Relaxed point defects in Tl4SnTe3 (I4/mcm)

Each is one defect in a periodic cell, named by the atoms that it adds and removes. Nearby atoms may have rearranged, and its site needn't be the most stable one. Unless it was free, the lattice is the bulk crystal's, which may come from another functional.

Sn in place of one Tl atom (Sn9Te24Tl31, charge +1), relaxed in r2SCAN+rVV10:
64
Lattice="-8.8232 -8.8232 0 8.8232 -8.8232 0 0 0 13.0418" pbc="T T T"
Te -1.257 -11.657 0
Te 5.724 -7.312 0.019
Te 1.547 -5.813 0.002
Te -1.374 -2.872 0.015
Te 1.536 -14.585 0.094
Te 2.939 -10.398 0.125
Sn 4.366 -13.213 0.215
Sn 4.311 -4.586 0.216
Sn 0.984 -11.653 1.899
Tl -1.223 -5.707 2.04
Tl -1.195 -14.658 2.122
Tl -3.144 -10.142 2.092
Tl 5.811 -10.017 2.135
Tl 3.015 -7.684 2.121
Tl -5.711 -7.631 2.123
Tl 1.226 -3.029 2.127
Te -0.015 -8.995 3.026
Te -4.303 -4.424 3.207
Te 4.375 -4.41 3.21
Te -8.802 -8.8 3.321
Tl 1.469 -14.247 4.358
Tl 3.232 -10.339 4.393
Tl 1.373 -5.595 4.428
Tl -1.31 -3.184 4.421
Tl -1.355 -12.068 4.462
Tl -5.645 -10.149 4.453
Tl -3.083 -7.562 4.468
Tl 5.544 -7.465 4.461
Sn 8.731 -8.734 6.307
Te -1.355 -14.8 6.503
Te 1.367 -11.689 6.546
Te -3.033 -10.395 6.528
Te 5.914 -10.25 6.472
Te 2.866 -7.428 6.509
Te -5.792 -7.274 6.48
Te 1.546 -3.034 6.54
Sn 0.093 -8.903 6.583
Te -1.513 -5.817 6.585
Sn -4.27 -4.503 6.72
Sn 4.314 -4.331 6.725
Tl 1.203 -14.587 8.55
Tl -1.266 -11.963 8.625
Tl 3.169 -10.063 8.575
Tl -5.871 -9.877 8.569
Tl -3.061 -7.684 8.627
Tl 5.689 -7.519 8.585
Tl 1.175 -5.802 8.641
Tl -1.149 -2.988 8.591
Te -0.017 -8.847 9.64
Te 4.393 -4.479 9.731
Te -4.339 -4.424 9.728
Te -0.019 -17.563 9.88
Tl 1.428 -12.073 10.88
Tl -3.332 -10.256 10.944
Tl 3.155 -7.51 10.925
Tl -5.627 -7.349 10.937
Tl -1.409 -5.552 10.906
Tl 1.402 -3.24 10.916
Tl -1.296 -14.52 11.01
Tl 5.724 -10.072 10.974
Sn -8.718 -8.923 12.894
Sn -0.168 -8.749 12.935
Te -5.948 -10.216 13.023
Te -2.934 -7.4 12.993

Tl in place of one Sn atom (Sn15Te48Tl65, charge -1), relaxed in r2SCAN+rVV10:
128
Lattice="-17.6463 0 0 0 -17.6463 0 -8.8232 -8.8232 13.0418" pbc="T T T"
Te -11.765 -16.173 0.008
Te -3.079 -16.09 -0.001
Sn -4.419 -13.256 0
Sn -13.267 -13.238 0.004
Te -10.234 -11.768 0.011
Te -1.455 -11.78 0.007
Sn -8.827 -8.822 0
Sn -0.003 -8.822 -0.001
Te -11.763 -7.397 0.005
Te -2.939 -7.361 0.008
Sn -13.235 -4.389 0.001
Sn -4.389 -4.408 0.004
Te -1.551 -3.079 0.005
Te -10.273 -2.956 0.008
Sn -8.828 0.001 -0.001
Tl -11.933 -18.949 2.108
Tl -3.109 -18.919 2.067
Tl -14.559 -16.402 2.065
Tl -5.729 -16.368 2.093
Tl -18.939 -14.502 2.074
Tl -10.128 -14.47 2.091
Tl -16.39 -11.907 2.111
Tl -7.57 -11.903 2.077
Tl -11.926 -10.112 2.072
Tl -3.138 -10.121 2.08
Tl -14.51 -7.543 2.073
Tl -5.728 -7.548 2.066
Tl -18.95 -5.681 2.118
Tl -10.126 -5.692 2.088
Tl -16.406 -3.069 2.079
Tl -7.575 -3.117 2.082
Te -8.842 -8.829 3.217
Te -8.831 -17.653 3.264
Te -13.23 -13.234 3.265
Te -4.394 -13.224 3.265
Te -17.662 -8.833 3.266
Te -13.245 -4.399 3.264
Te -4.404 -4.385 3.265
Te -17.655 -17.658 3.398
Tl -14.478 -18.954 4.439
Tl -5.657 -18.956 4.416
Tl -11.956 -16.378 4.404
Tl -3.129 -16.384 4.422
Tl -16.361 -14.503 4.442
Tl -7.544 -14.505 4.436
Tl -18.948 -11.955 4.422
Tl -10.109 -11.925 4.416
Tl -14.485 -10.123 4.421
Tl -5.68 -10.123 4.412
Tl -11.924 -7.578 4.411
Tl -3.119 -7.578 4.412
Tl -16.353 -5.667 4.427
Tl -7.544 -5.694 4.43
Tl -18.946 -3.124 4.435
Tl -10.11 -3.12 4.423
Sn -4.415 -22.056 6.522
Te -16.171 -20.592 6.53
Te -7.349 -20.574 6.519
Te -20.613 -19.102 6.519
Te -11.775 -19.106 6.519
Sn -17.652 -17.645 6.497
Sn -8.832 -17.644 6.518
Te -14.692 -16.186 6.533
Te -5.875 -16.186 6.537
Te -19.126 -14.709 6.524
Te -10.302 -14.712 6.51
Sn -13.239 -13.233 6.522
Sn -4.416 -13.233 6.521
Te -16.175 -11.758 6.528
Te -7.351 -11.758 6.519
Te -20.604 -10.28 6.503
Te -11.785 -10.28 6.508
Sn -17.648 -8.822 6.519
Sn -8.826 -8.824 6.547
Te -14.702 -7.36 6.521
Te -5.866 -7.363 6.522
Te -19.127 -5.893 6.522
Te -10.307 -5.877 6.515
Sn -13.237 -4.412 6.524
Tl -16.368 -23.35 8.619
Tl -7.533 -23.343 8.606
Tl -18.933 -20.771 8.612
Tl -10.121 -20.794 8.614
Tl -23.359 -18.887 8.628
Tl -14.553 -18.887 8.631
Tl -20.796 -16.344 8.629
Tl -11.99 -16.344 8.619
Tl -16.368 -14.543 8.623
Tl -7.531 -14.516 8.62
Tl -18.933 -11.962 8.604
Tl -10.116 -11.968 8.598
Tl -23.35 -10.08 8.621
Tl -14.529 -10.084 8.632
Tl -20.817 -7.511 8.623
Tl -11.993 -7.52 8.608
Te -8.822 -8.812 9.637
Te -22.073 -22.083 9.776
Te -13.23 -22.063 9.778
Te -17.638 -17.639 9.818
Te -8.816 -17.638 9.774
Te -22.087 -13.241 9.778
Te -13.248 -13.232 9.775
Te -17.643 -8.816 9.776
Tl -7.525 -20.785 10.923
Tl -10.092 -14.561 10.932
Tl -20.748 -10.098 10.946
Tl -14.542 -7.517 10.933
Tl -10.072 -23.393 10.962
Tl -18.905 -23.348 10.96
Tl -16.35 -20.776 10.951
Tl -20.751 -18.922 10.976
Tl -11.968 -18.923 10.97
Tl -14.551 -16.352 10.968
Tl -23.337 -16.347 10.961
Tl -18.906 -14.563 10.965
Tl -16.347 -11.999 10.951
Tl -7.54 -11.968 10.968
Tl -11.935 -10.083 10.976
Tl -23.363 -7.54 10.972
Te -16.204 -23.508 13.031
Te -24.925 -23.385 13.036
Te -23.539 -19.105 13.035
Te -14.716 -19.071 13.036
Te -25.023 -14.687 13.033
Te -16.241 -14.698 13.032
Te -23.394 -10.378 13.04
Te -14.714 -10.295 13.035
Tl -8.828 -8.822 13.035
